Relaxed structures from a DFT study of these cases:
- Si2H6 adsorbed on amorphous Si3N4 with 4.3 NH2 and 4.3 NH per nm²
- the reaction N-H* + Si2H6 → N-SiH2(SiH3)* + H2 on amorphous Si3N4 with 4.3 NH2 and 4.3 NH per nm²
- the reaction N-H* + Si2H6 → N-SiH3* + SiH4 on amorphous Si3N4 with 4.3 NH2 and 4.3 NH per nm²

They can include metastable forms and reference structures, such as a clean host or a free molecule. Learned potentials proposed many of the starting structures, and made any amorphous part.

A slab (H34N46Si33), relaxed in r2SCAN+rVV10 with the first 39 atoms held:
113
Lattice="10.7284 0 0 0.5929 10.8538 0 0 0 27.5" pbc="T T F"
H 2.188 4.547 6
H 5.754 2.33 6.18
H 10.494 4.26 6.169
H 3.997 7.335 6.398
H 6.981 8.052 6.418
H 3.483 2.948 6.589
H 6.258 10.457 6.727
H 5.228 4.858 6.786
Si 1.007 4.578 6.898
H 1.956 8.568 7.009
H 10.335 1.802 7.178
N 3.734 6.919 7.282
Si 5.192 1.868 7.478
N 3.711 2.662 7.536
N 8.811 6.255 7.483
H 2.967 10.382 7.474
N 5.474 0.144 7.553
H 8.732 0.884 7.606
H 11.187 8.916 7.608
N 0.959 6.191 7.706
Si 7.428 7.49 7.714
N 8.138 0.096 7.828
Si 4.791 5.75 7.882
Si 2.231 7.385 7.867
N 10.335 8.554 8.019
N 1.193 3.546 8.276
Si 10.277 6.88 8.401
N 3.258 10.443 8.433
Si 10.619 2.415 8.501
N 6.178 6.616 8.522
Si 6.696 0.455 8.708
N 6.376 2.136 8.84
Si 2.89 3.427 8.774
Si 9.291 9.658 8.783
Si 8.696 4.95 8.914
N 7.897 8.588 8.904
N 9.094 3.269 8.985
N 3.942 4.813 9.137
N 2.371 7.853 9.543
Si 2.261 0.795 9.615
N 0.539 1.137 9.56
Si 3.486 9.261 9.629
Si 7.496 3.03 9.837
N 9.803 5.961 9.786
N 7.274 4.74 9.891
N 3.074 2.262 9.999
N 4.98 8.628 10.004
Si 6.64 8.915 10.041
Si 6.425 6.2 10.215
N 7.102 10.53 10.343
N 9.645 10.522 10.315
Si 3.922 5.097 10.822
N 3.427 10.559 10.807
Si 10.527 0.266 10.896
Si 1.963 7.071 11.105
N 7.041 7.587 11.098
N 5.012 6.286 11.242
N 2.298 5.348 11.279
Si 10.035 5.743 11.447
N 7.788 2.459 11.457
Si 8.424 10.339 11.508
Si 3.657 2.45 11.621
N 4.643 3.79 11.588
Si 4.7 7.944 11.619
N 0.967 9.679 11.605
N 10.528 4.111 11.824
N 11.108 7.054 11.762
N 3.033 7.995 12.148
N 4.742 1.268 12.237
N 10.487 1.356 12.268
Si 9.434 2.771 12.273
Si 4.379 10.705 12.261
Si 1.461 4.262 12.39
Si 10.634 8.58 12.419
N 8.957 8.865 12.37
Si 6.451 1.774 12.539
H 5.091 4.017 12.47
N 8.723 6.019 12.51
Si 7.921 7.509 12.544
N 2.232 2.706 12.59
N 5.266 9.278 12.589
Si 2.142 9.37 12.842
N 7.388 0.39 12.897
Si 1.275 1.403 13.227
H 8.588 5.323 13.236
N 2.944 10.835 13.314
H 5.73 9.105 13.474
H 7.847 10.67 13.717
N 6.189 2.857 13.835
N 9.005 3.193 13.907
H 4.44 5.62 13.896
N 0.848 8.827 13.872
N 1.545 4.99 13.965
H 1.094 5.893 14.046
N 7.054 7.636 14.045
H 6.911 3.452 14.21
H 6.515 6.824 14.322
H 8.559 2.432 14.408
H 5.394 2.725 14.44
H 9.851 3.413 14.424
H 0.938 8.186 14.647
H 1.243 4.384 14.72
N 0.793 1.843 14.834
H 7.64 7.904 14.826
H 10.757 1.28 15.188
Si 4.265 5.367 15.342
H 1.56 1.761 15.492
H 3.749 4.004 15.623
H 3.404 8.379 15.782
H 5.641 5.411 15.94
H 1.597 6.881 16.324
Si 3.071 7.068 16.402
H 3.431 7.135 17.843

A slab (H34N46Si33), relaxed in r2SCAN+rVV10 with the first 39 atoms held:
113
Lattice="10.7284 0 0 0.5929 10.8538 0 0 0 27.5" pbc="T T F"
H 2.188 4.547 6
H 5.754 2.33 6.18
H 10.494 4.26 6.169
H 3.997 7.335 6.398
H 6.981 8.052 6.418
H 3.483 2.948 6.589
H 6.258 10.457 6.727
H 5.228 4.858 6.786
Si 1.007 4.578 6.898
H 1.956 8.568 7.009
H 10.335 1.802 7.178
N 3.734 6.919 7.282
Si 5.192 1.868 7.478
N 3.711 2.662 7.536
N 8.811 6.255 7.483
H 2.967 10.382 7.474
N 5.474 0.144 7.553
H 8.732 0.884 7.606
H 11.187 8.916 7.608
N 0.959 6.191 7.706
Si 7.428 7.49 7.714
N 8.138 0.096 7.828
Si 4.791 5.75 7.882
Si 2.231 7.385 7.867
N 10.335 8.554 8.019
N 1.193 3.546 8.276
Si 10.277 6.88 8.401
N 3.258 10.443 8.433
Si 10.619 2.415 8.501
N 6.178 6.616 8.522
Si 6.696 0.455 8.708
N 6.376 2.136 8.84
Si 2.89 3.427 8.774
Si 9.291 9.658 8.783
Si 8.696 4.95 8.914
N 7.897 8.588 8.904
N 9.094 3.269 8.985
N 3.942 4.813 9.137
N 2.371 7.853 9.543
Si 2.263 0.795 9.616
N 0.542 1.138 9.559
Si 3.486 9.261 9.63
Si 7.495 3.03 9.837
N 9.803 5.961 9.787
N 7.275 4.741 9.892
N 3.077 2.262 9.998
N 4.981 8.627 10
Si 6.639 8.918 10.04
Si 6.425 6.201 10.216
N 7.102 10.532 10.343
N 9.646 10.526 10.311
Si 3.921 5.096 10.823
N 3.429 10.56 10.807
Si 10.527 0.267 10.893
Si 1.965 7.072 11.103
N 7.035 7.591 11.102
N 5.012 6.285 11.242
N 2.299 5.348 11.285
Si 10.035 5.744 11.449
N 7.786 2.457 11.456
Si 8.427 10.344 11.506
Si 3.654 2.449 11.622
N 4.636 3.791 11.596
Si 4.703 7.945 11.617
N 0.969 9.682 11.604
N 10.524 4.111 11.827
N 11.11 7.053 11.761
N 3.034 7.996 12.141
N 4.741 1.269 12.24
N 10.481 1.355 12.264
Si 9.43 2.769 12.271
Si 4.378 10.706 12.265
Si 1.46 4.256 12.386
Si 10.639 8.58 12.416
N 8.966 8.869 12.359
Si 6.448 1.776 12.54
H 5.087 4.019 12.477
N 8.725 6.026 12.513
Si 7.927 7.517 12.543
N 2.223 2.698 12.582
N 5.258 9.277 12.592
Si 2.145 9.37 12.838
N 7.384 0.391 12.897
Si 1.267 1.398 13.224
H 8.584 5.329 13.236
N 2.942 10.835 13.314
H 5.783 9.122 13.447
H 7.842 10.668 13.716
N 6.188 2.869 13.829
N 8.995 3.188 13.905
N 0.856 8.82 13.872
N 1.543 4.966 13.975
H 4.471 5.844 14.043
H 1.151 5.899 14.035
N 7.077 7.685 14.044
H 6.91 3.473 14.189
H 6.447 6.944 14.324
H 8.536 2.427 14.396
H 5.38 2.763 14.42
H 9.842 3.383 14.429
H 0.963 8.161 14.628
H 1.125 4.381 14.692
N 0.761 1.83 14.823
H 7.67 7.915 14.83
H 10.724 1.259 15.161
Si 4.014 6.035 15.441
H 1.514 1.764 15.498
H 3.545 2.88 15.502
H 2.937 7.051 15.521
H 5.177 6.602 16.193
Si 3.434 4.015 16.458
H 2.038 4.035 16.968
H 4.328 3.711 17.609

A slab (H34N46Si33), relaxed in r2SCAN+rVV10 with the first 39 atoms held:
113
Lattice="10.7284 0 0 0.5929 10.8538 0 0 0 27.5" pbc="T T F"
H 2.188 4.547 6
H 5.754 2.33 6.18
H 10.494 4.26 6.169
H 3.997 7.335 6.398
H 6.981 8.052 6.418
H 3.483 2.948 6.589
H 6.258 10.457 6.727
H 5.228 4.858 6.786
Si 1.007 4.578 6.898
H 1.956 8.568 7.009
H 10.335 1.802 7.178
N 3.734 6.919 7.282
Si 5.192 1.868 7.478
N 3.711 2.662 7.536
N 8.811 6.255 7.483
H 2.967 10.382 7.474
N 5.474 0.144 7.553
H 8.732 0.884 7.606
H 11.187 8.916 7.608
N 0.959 6.191 7.706
Si 7.428 7.49 7.714
N 8.138 0.096 7.828
Si 4.791 5.75 7.882
Si 2.231 7.385 7.867
N 10.335 8.554 8.019
N 1.193 3.546 8.276
Si 10.277 6.88 8.401
N 3.258 10.443 8.433
Si 10.619 2.415 8.501
N 6.178 6.616 8.522
Si 6.696 0.455 8.708
N 6.376 2.136 8.84
Si 2.89 3.427 8.774
Si 9.291 9.658 8.783
Si 8.696 4.95 8.914
N 7.897 8.588 8.904
N 9.094 3.269 8.985
N 3.942 4.813 9.137
N 2.371 7.853 9.543
Si 2.26 0.795 9.615
N 0.538 1.137 9.561
Si 3.484 9.261 9.629
Si 7.497 3.029 9.837
N 9.803 5.958 9.787
N 7.273 4.74 9.89
N 3.076 2.26 9.996
N 4.978 8.626 9.998
Si 6.638 8.916 10.039
Si 6.424 6.198 10.215
N 7.1 10.53 10.344
N 9.644 10.517 10.316
Si 3.915 5.099 10.822
N 3.422 10.56 10.81
Si 10.524 0.267 10.897
Si 1.96 7.069 11.099
N 7.038 7.588 11.096
N 5.012 6.283 11.247
N 2.289 5.347 11.264
N 7.79 2.461 11.456
Si 10.04 5.742 11.451
Si 8.422 10.34 11.51
Si 3.652 2.448 11.621
N 4.628 3.794 11.596
Si 4.698 7.942 11.613
N 0.966 9.683 11.611
N 10.532 4.113 11.836
N 11.106 7.059 11.756
N 3.032 7.991 12.14
N 4.742 1.269 12.237
N 10.479 1.353 12.269
Si 9.435 2.774 12.276
Si 4.383 10.704 12.257
Si 1.471 4.263 12.398
Si 10.632 8.579 12.419
N 8.954 8.865 12.376
Si 6.45 1.78 12.541
H 5.08 4.024 12.475
N 8.727 6.023 12.513
Si 7.917 7.507 12.542
N 2.222 2.69 12.581
N 5.263 9.275 12.581
Si 2.144 9.362 12.839
N 7.387 0.395 12.897
Si 1.267 1.398 13.226
H 8.589 5.325 13.236
N 2.95 10.826 13.326
H 5.767 9.117 13.448
H 7.854 10.679 13.721
N 6.194 2.876 13.827
N 9.003 3.198 13.909
N 0.853 8.816 13.873
N 1.631 4.983 13.951
N 7.028 7.633 14.033
H 1.354 5.948 14.061
H 6.917 3.483 14.179
H 6.388 6.877 14.248
H 8.559 2.439 14.415
H 5.37 2.808 14.402
H 9.851 3.424 14.422
H 0.949 8.157 14.631
N 0.775 1.829 14.829
H 1.382 4.426 14.756
H 7.612 7.797 14.844
H 6.021 10.821 15.047
H 10.736 1.267 15.178
H 3.561 8.465 15.263
H 1.534 1.763 15.499
H 3.776 1.604 15.665
Si 4.425 0.332 16.077
Si 3.491 9.441 16.381
H 2.105 9.951 16.514
H 5.166 0.603 17.34
H 3.833 8.711 17.634

A slab (H34N46Si33), relaxed in r2SCAN+rVV10 with the first 39 atoms held:
113
Lattice="10.7284 0 0 0.5929 10.8538 0 0 0 27.5" pbc="T T F"
H 2.188 4.547 6
H 5.754 2.33 6.18
H 10.494 4.26 6.169
H 3.997 7.335 6.398
H 6.981 8.052 6.418
H 3.483 2.948 6.589
H 6.258 10.457 6.727
H 5.228 4.858 6.786
Si 1.007 4.578 6.898
H 1.956 8.568 7.009
H 10.335 1.802 7.178
N 3.734 6.919 7.282
Si 5.192 1.868 7.478
N 3.711 2.662 7.536
N 8.811 6.255 7.483
H 2.967 10.382 7.474
N 5.474 0.144 7.553
H 8.732 0.884 7.606
H 11.187 8.916 7.608
N 0.959 6.191 7.706
Si 7.428 7.49 7.714
N 8.138 0.096 7.828
Si 4.791 5.75 7.882
Si 2.231 7.385 7.867
N 10.335 8.554 8.019
N 1.193 3.546 8.276
Si 10.277 6.88 8.401
N 3.258 10.443 8.433
Si 10.619 2.415 8.501
N 6.178 6.616 8.522
Si 6.696 0.455 8.708
N 6.376 2.136 8.84
Si 2.89 3.427 8.774
Si 9.291 9.658 8.783
Si 8.696 4.95 8.914
N 7.897 8.588 8.904
N 9.094 3.269 8.985
N 3.942 4.813 9.137
N 2.371 7.853 9.543
Si 2.264 0.795 9.616
N 0.542 1.138 9.558
Si 3.486 9.261 9.629
Si 7.495 3.03 9.837
N 9.802 5.962 9.787
N 7.275 4.741 9.893
N 3.075 2.263 10.001
N 4.98 8.626 9.998
Si 6.638 8.918 10.04
Si 6.424 6.2 10.216
N 7.102 10.531 10.343
N 9.646 10.527 10.31
Si 3.92 5.095 10.824
N 3.43 10.56 10.806
Si 10.528 0.268 10.892
Si 1.966 7.069 11.103
N 7.032 7.591 11.103
N 5.011 6.284 11.244
N 2.297 5.346 11.28
Si 10.037 5.744 11.447
N 7.786 2.458 11.457
Si 8.427 10.343 11.506
Si 3.654 2.449 11.625
N 4.634 3.792 11.599
Si 4.704 7.944 11.616
N 0.97 9.682 11.602
N 10.525 4.111 11.82
N 11.112 7.052 11.761
N 3.035 7.996 12.14
N 4.741 1.268 12.241
N 10.482 1.356 12.263
Si 9.433 2.771 12.27
Si 4.379 10.705 12.263
Si 1.459 4.257 12.39
Si 10.641 8.579 12.415
N 8.967 8.867 12.356
Si 6.448 1.775 12.54
H 5.085 4.018 12.48
N 8.731 6.028 12.515
Si 7.927 7.517 12.54
N 2.225 2.699 12.591
N 5.258 9.276 12.592
Si 2.146 9.369 12.836
N 7.384 0.389 12.897
Si 1.267 1.395 13.226
H 8.574 5.325 13.228
N 2.944 10.833 13.313
H 5.796 9.126 13.439
H 7.843 10.665 13.715
N 6.188 2.87 13.828
N 9.004 3.195 13.903
N 0.856 8.82 13.87
N 1.541 4.964 13.973
N 7.072 7.684 14.038
H 1.077 5.859 14.073
H 4.411 5.911 14.139
H 6.919 3.458 14.197
H 6.407 6.964 14.291
H 8.565 2.432 14.409
H 5.403 2.737 14.444
H 9.849 3.423 14.418
H 0.967 8.153 14.619
H 1.252 4.337 14.715
N 0.763 1.805 14.831
H 7.665 7.868 14.836
H 10.703 1.252 15.146
H 1.507 1.685 15.508
Si 3.966 6.182 15.526
H 2.769 7.053 15.576
H 5.066 6.946 16.194
H 2.65 3.355 16.401
H 5.027 3.465 16.724
Si 3.762 4.246 16.811
H 3.56 4.604 18.24

A slab (H34N46Si33), relaxed in r2SCAN+rVV10 with the first 39 atoms held:
113
Lattice="10.7284 0 0 0.5929 10.8538 0 0 0 27.5" pbc="T T F"
H 2.188 4.547 6
H 5.754 2.33 6.18
H 10.494 4.26 6.169
H 3.997 7.335 6.398
H 6.981 8.052 6.418
H 3.483 2.948 6.589
H 6.258 10.457 6.727
H 5.228 4.858 6.786
Si 1.007 4.578 6.898
H 1.956 8.568 7.009
H 10.335 1.802 7.178
N 3.734 6.919 7.282
Si 5.192 1.868 7.478
N 3.711 2.662 7.536
N 8.811 6.255 7.483
H 2.967 10.382 7.474
N 5.474 0.144 7.553
H 8.732 0.884 7.606
H 11.187 8.916 7.608
N 0.959 6.191 7.706
Si 7.428 7.49 7.714
N 8.138 0.096 7.828
Si 4.791 5.75 7.882
Si 2.231 7.385 7.867
N 10.335 8.554 8.019
N 1.193 3.546 8.276
Si 10.277 6.88 8.401
N 3.258 10.443 8.433
Si 10.619 2.415 8.501
N 6.178 6.616 8.522
Si 6.696 0.455 8.708
N 6.376 2.136 8.84
Si 2.89 3.427 8.774
Si 9.291 9.658 8.783
Si 8.696 4.95 8.914
N 7.897 8.588 8.904
N 9.094 3.269 8.985
N 3.942 4.813 9.137
N 2.371 7.853 9.543
Si 2.262 0.795 9.616
N 0.54 1.137 9.56
Si 3.486 9.261 9.629
Si 7.496 3.029 9.836
N 9.802 5.961 9.786
N 7.274 4.74 9.892
N 3.075 2.262 9.999
N 4.98 8.627 10.001
Si 6.639 8.916 10.041
Si 6.425 6.2 10.215
N 7.102 10.53 10.344
N 9.645 10.52 10.314
Si 3.922 5.097 10.824
N 3.427 10.56 10.807
Si 10.527 0.265 10.895
Si 1.964 7.072 11.105
N 7.039 7.588 11.098
N 5.012 6.286 11.244
N 2.299 5.349 11.284
Si 10.035 5.743 11.447
N 7.791 2.456 11.453
Si 8.425 10.336 11.509
Si 3.658 2.451 11.621
N 4.641 3.792 11.592
Si 4.701 7.945 11.617
N 0.966 9.678 11.603
N 10.526 4.109 11.818
N 11.109 7.053 11.763
N 3.034 7.997 12.144
N 4.743 1.269 12.238
N 10.487 1.354 12.268
Si 9.435 2.769 12.269
Si 4.38 10.707 12.261
Si 1.458 4.259 12.387
Si 10.636 8.578 12.421
N 8.958 8.862 12.372
Si 6.454 1.772 12.536
H 5.095 4.017 12.472
N 8.727 6.02 12.513
Si 7.919 7.507 12.545
N 2.229 2.705 12.585
N 5.264 9.279 12.588
Si 2.143 9.372 12.838
N 7.388 0.388 12.896
Si 1.275 1.403 13.226
H 8.58 5.318 13.231
N 2.944 10.836 13.314
H 5.753 9.113 13.461
H 7.852 10.67 13.719
N 6.2 2.865 13.824
N 9.007 3.19 13.904
N 0.855 8.825 13.872
N 1.521 4.975 13.973
H 1.084 5.886 14.046
N 7.04 7.634 14.038
H 4.332 5.852 14.065
H 6.929 3.454 14.195
H 6.431 6.858 14.275
H 8.561 2.428 14.404
H 5.412 2.736 14.438
H 9.853 3.406 14.421
H 0.96 8.173 14.636
H 1.165 4.362 14.7
N 0.797 1.852 14.831
H 7.625 7.832 14.84
H 10.77 1.283 15.197
H 3.745 3.779 15.259
Si 4.156 5.197 15.383
H 1.568 1.789 15.486
H 5.514 5.174 16.024
H 1.654 7.072 16.197
Si 2.768 6.353 16.864
H 3.534 7.348 17.658
H 2.156 5.386 17.816

A slab (H34N46Si33), relaxed in r2SCAN+rVV10 with the first 39 atoms held:
113
Lattice="10.7284 0 0 0.5929 10.8538 0 0 0 27.5" pbc="T T F"
H 2.188 4.547 6
H 5.754 2.33 6.18
H 10.494 4.26 6.169
H 3.997 7.335 6.398
H 6.981 8.052 6.418
H 3.483 2.948 6.589
H 6.258 10.457 6.727
H 5.228 4.858 6.786
Si 1.007 4.578 6.898
H 1.956 8.568 7.009
H 10.335 1.802 7.178
N 3.734 6.919 7.282
Si 5.192 1.868 7.478
N 3.711 2.662 7.536
N 8.811 6.255 7.483
H 2.967 10.382 7.474
N 5.474 0.144 7.553
H 8.732 0.884 7.606
H 11.187 8.916 7.608
N 0.959 6.191 7.706
Si 7.428 7.49 7.714
N 8.138 0.096 7.828
Si 4.791 5.75 7.882
Si 2.231 7.385 7.867
N 10.335 8.554 8.019
N 1.193 3.546 8.276
Si 10.277 6.88 8.401
N 3.258 10.443 8.433
Si 10.619 2.415 8.501
N 6.178 6.616 8.522
Si 6.696 0.455 8.708
N 6.376 2.136 8.84
Si 2.89 3.427 8.774
Si 9.291 9.658 8.783
Si 8.696 4.95 8.914
N 7.897 8.588 8.904
N 9.094 3.269 8.985
N 3.942 4.813 9.137
N 2.371 7.853 9.543
Si 2.26 0.795 9.615
N 0.538 1.137 9.561
Si 3.484 9.261 9.629
Si 7.497 3.029 9.837
N 9.803 5.959 9.788
N 7.274 4.74 9.891
N 3.076 2.26 9.996
N 4.978 8.626 9.998
Si 6.638 8.916 10.039
Si 6.424 6.198 10.215
N 7.1 10.53 10.344
N 9.645 10.518 10.316
Si 3.915 5.099 10.822
N 3.422 10.56 10.81
Si 10.524 0.267 10.897
Si 1.96 7.068 11.099
N 7.038 7.587 11.097
N 5.012 6.283 11.247
N 2.289 5.346 11.264
N 7.79 2.46 11.456
Si 10.039 5.742 11.451
Si 8.422 10.34 11.51
Si 3.652 2.447 11.621
N 4.628 3.793 11.596
Si 4.698 7.942 11.612
N 0.966 9.683 11.612
N 10.532 4.113 11.834
N 11.107 7.058 11.758
N 3.032 7.991 12.139
N 4.743 1.269 12.237
N 10.48 1.353 12.27
Si 9.435 2.774 12.276
Si 4.383 10.704 12.257
Si 1.471 4.261 12.398
Si 10.633 8.578 12.421
N 8.955 8.865 12.376
Si 6.45 1.779 12.541
H 5.082 4.026 12.473
N 8.727 6.024 12.514
Si 7.917 7.508 12.543
N 2.223 2.689 12.581
N 5.264 9.274 12.58
Si 2.145 9.361 12.838
N 7.388 0.395 12.896
Si 1.267 1.397 13.227
H 8.587 5.324 13.235
N 2.951 10.825 13.325
H 5.769 9.117 13.446
H 7.858 10.681 13.722
N 6.197 2.873 13.829
N 9.004 3.201 13.909
N 0.854 8.815 13.873
N 1.628 4.975 13.955
N 7.028 7.637 14.034
H 1.324 5.93 14.073
H 6.917 3.487 14.174
H 6.382 6.886 14.248
H 8.564 2.444 14.422
H 5.362 2.827 14.389
H 9.85 3.437 14.419
H 0.953 8.155 14.63
N 0.777 1.824 14.832
H 1.389 4.404 14.753
H 7.612 7.796 14.845
H 6.033 10.823 15.037
H 10.734 1.266 15.178
H 3.582 8.465 15.272
H 1.534 1.752 15.501
H 3.777 1.605 15.633
Si 4.435 0.344 16.063
Si 3.513 9.445 16.386
H 2.125 9.949 16.52
H 5.174 0.635 17.322
H 3.863 8.724 17.641

A slab (H30N46Si32), relaxed in r2SCAN+rVV10 with the first 39 atoms held:
108
Lattice="10.7284 0 0 0.5929 10.8538 0 0 0 27.5" pbc="T T F"
H 2.188 4.547 6
H 5.754 2.33 6.18
H 10.494 4.26 6.169
H 3.997 7.335 6.398
H 6.981 8.052 6.418
H 3.483 2.948 6.589
H 6.258 10.457 6.727
H 5.228 4.858 6.786
Si 1.007 4.578 6.898
H 1.956 8.568 7.009
H 10.335 1.802 7.178
N 3.734 6.919 7.282
Si 5.192 1.868 7.478
N 3.711 2.662 7.536
N 8.811 6.255 7.483
H 2.967 10.382 7.474
N 5.474 0.144 7.553
H 8.732 0.884 7.606
H 11.187 8.916 7.608
N 0.959 6.191 7.706
Si 7.428 7.49 7.714
N 8.138 0.096 7.828
Si 4.791 5.75 7.882
Si 2.231 7.385 7.867
N 10.335 8.554 8.019
N 1.193 3.546 8.276
Si 10.277 6.88 8.401
N 3.258 10.443 8.433
Si 10.619 2.415 8.501
N 6.178 6.616 8.522
Si 6.696 0.455 8.708
N 6.376 2.136 8.84
Si 2.89 3.427 8.774
Si 9.291 9.658 8.783
Si 8.696 4.95 8.914
N 7.897 8.588 8.904
N 9.094 3.269 8.985
N 3.942 4.813 9.137
N 2.371 7.853 9.543
Si 2.259 0.794 9.617
N 0.537 1.134 9.557
Si 3.487 9.26 9.627
Si 7.497 3.029 9.84
N 9.801 5.963 9.785
N 7.275 4.741 9.894
N 3.064 2.266 10.008
N 4.98 8.625 10
Si 6.639 8.916 10.041
Si 6.424 6.2 10.216
N 7.101 10.53 10.344
N 9.644 10.52 10.317
Si 3.919 5.098 10.821
N 3.428 10.558 10.805
Si 10.525 0.269 10.898
Si 1.963 7.067 11.101
N 7.04 7.587 11.097
N 5.012 6.285 11.247
N 2.292 5.341 11.262
Si 10.031 5.75 11.445
N 7.79 2.46 11.46
Si 8.423 10.338 11.511
Si 3.654 2.453 11.629
N 4.637 3.794 11.594
Si 4.699 7.945 11.615
N 0.964 9.682 11.611
N 10.522 4.12 11.825
N 11.107 7.056 11.759
N 3.032 7.99 12.146
N 4.741 1.271 12.24
N 10.493 1.363 12.264
Si 9.433 2.772 12.283
Si 4.38 10.707 12.259
Si 1.442 4.26 12.382
Si 10.635 8.579 12.425
N 8.956 8.863 12.379
Si 6.451 1.776 12.545
H 5.099 4.025 12.468
N 8.731 6.027 12.521
Si 7.914 7.508 12.547
N 2.237 2.721 12.62
N 5.265 9.278 12.582
Si 2.145 9.37 12.839
N 7.385 0.39 12.899
Si 1.271 1.402 13.246
H 8.575 5.314 13.225
N 2.948 10.834 13.309
H 5.75 9.117 13.459
H 7.851 10.673 13.723
N 6.199 2.866 13.835
N 9.019 3.218 13.911
N 0.86 8.816 13.876
N 1.449 4.991 13.959
H 0.951 5.875 13.967
N 7.018 7.626 14.032
H 6.925 3.468 14.189
H 6.36 6.88 14.229
H 8.597 2.461 14.437
H 5.381 2.793 14.418
H 9.878 3.455 14.405
H 4.101 5.308 14.374
H 0.968 8.161 14.637
N 0.743 1.781 14.837
H 7.597 7.763 14.851
Si 2.796 4.972 15.023
H 10.775 1.137 15.193
H 1.489 1.854 15.517
H 2.991 3.642 15.658
H 2.561 5.978 16.093

A slab (H30N46Si32), relaxed in r2SCAN+rVV10 with the first 39 atoms held:
108
Lattice="10.7284 0 0 0.5929 10.8538 0 0 0 27.5" pbc="T T F"
H 2.188 4.547 6
H 5.754 2.33 6.18
H 10.494 4.26 6.169
H 3.997 7.335 6.398
H 6.981 8.052 6.418
H 3.483 2.948 6.589
H 6.258 10.457 6.727
H 5.228 4.858 6.786
Si 1.007 4.578 6.898
H 1.956 8.568 7.009
H 10.335 1.802 7.178
N 3.734 6.919 7.282
Si 5.192 1.868 7.478
N 3.711 2.662 7.536
N 8.811 6.255 7.483
H 2.967 10.382 7.474
N 5.474 0.144 7.553
H 8.732 0.884 7.606
H 11.187 8.916 7.608
N 0.959 6.191 7.706
Si 7.428 7.49 7.714
N 8.138 0.096 7.828
Si 4.791 5.75 7.882
Si 2.231 7.385 7.867
N 10.335 8.554 8.019
N 1.193 3.546 8.276
Si 10.277 6.88 8.401
N 3.258 10.443 8.433
Si 10.619 2.415 8.501
N 6.178 6.616 8.522
Si 6.696 0.455 8.708
N 6.376 2.136 8.84
Si 2.89 3.427 8.774
Si 9.291 9.658 8.783
Si 8.696 4.95 8.914
N 7.897 8.588 8.904
N 9.094 3.269 8.985
N 3.942 4.813 9.137
N 2.371 7.853 9.543
Si 2.259 0.794 9.617
N 0.537 1.134 9.557
Si 3.487 9.26 9.627
Si 7.497 3.029 9.84
N 9.801 5.963 9.785
N 7.275 4.741 9.893
N 3.064 2.267 10.008
N 4.98 8.624 9.999
Si 6.639 8.916 10.041
Si 6.424 6.2 10.216
N 7.101 10.53 10.344
N 9.644 10.519 10.317
Si 3.919 5.097 10.821
N 3.428 10.558 10.805
Si 10.525 0.269 10.898
Si 1.963 7.067 11.102
N 7.04 7.587 11.097
N 5.012 6.285 11.247
N 2.292 5.34 11.262
Si 10.031 5.75 11.445
N 7.789 2.46 11.46
Si 8.423 10.337 11.512
Si 3.654 2.453 11.629
N 4.637 3.794 11.594
Si 4.699 7.944 11.615
N 0.964 9.682 11.611
N 10.522 4.12 11.826
N 11.108 7.056 11.76
N 3.032 7.99 12.145
N 4.741 1.271 12.24
N 10.492 1.364 12.263
Si 9.433 2.772 12.283
Si 4.38 10.707 12.259
Si 1.442 4.26 12.383
Si 10.635 8.579 12.425
N 8.956 8.862 12.379
Si 6.451 1.776 12.545
H 5.099 4.024 12.468
N 8.731 6.027 12.52
Si 7.914 7.508 12.547
N 2.237 2.72 12.619
N 5.265 9.278 12.583
Si 2.145 9.371 12.838
N 7.385 0.39 12.899
Si 1.271 1.401 13.245
H 8.578 5.315 13.227
N 2.948 10.834 13.308
H 5.751 9.117 13.459
H 7.855 10.674 13.723
N 6.198 2.864 13.836
N 9.017 3.217 13.911
N 0.86 8.816 13.876
N 1.454 4.987 13.961
H 0.959 5.873 13.975
N 7.018 7.625 14.032
H 6.92 3.472 14.189
H 6.36 6.879 14.227
H 8.586 2.461 14.433
H 5.38 2.789 14.419
H 9.877 3.443 14.409
H 4.106 5.287 14.39
H 0.968 8.161 14.637
N 0.739 1.775 14.837
H 7.597 7.761 14.851
Si 2.797 4.95 15.03
H 10.765 1.133 15.183
H 1.482 1.838 15.52
H 2.984 3.612 15.651
H 2.562 5.944 16.11
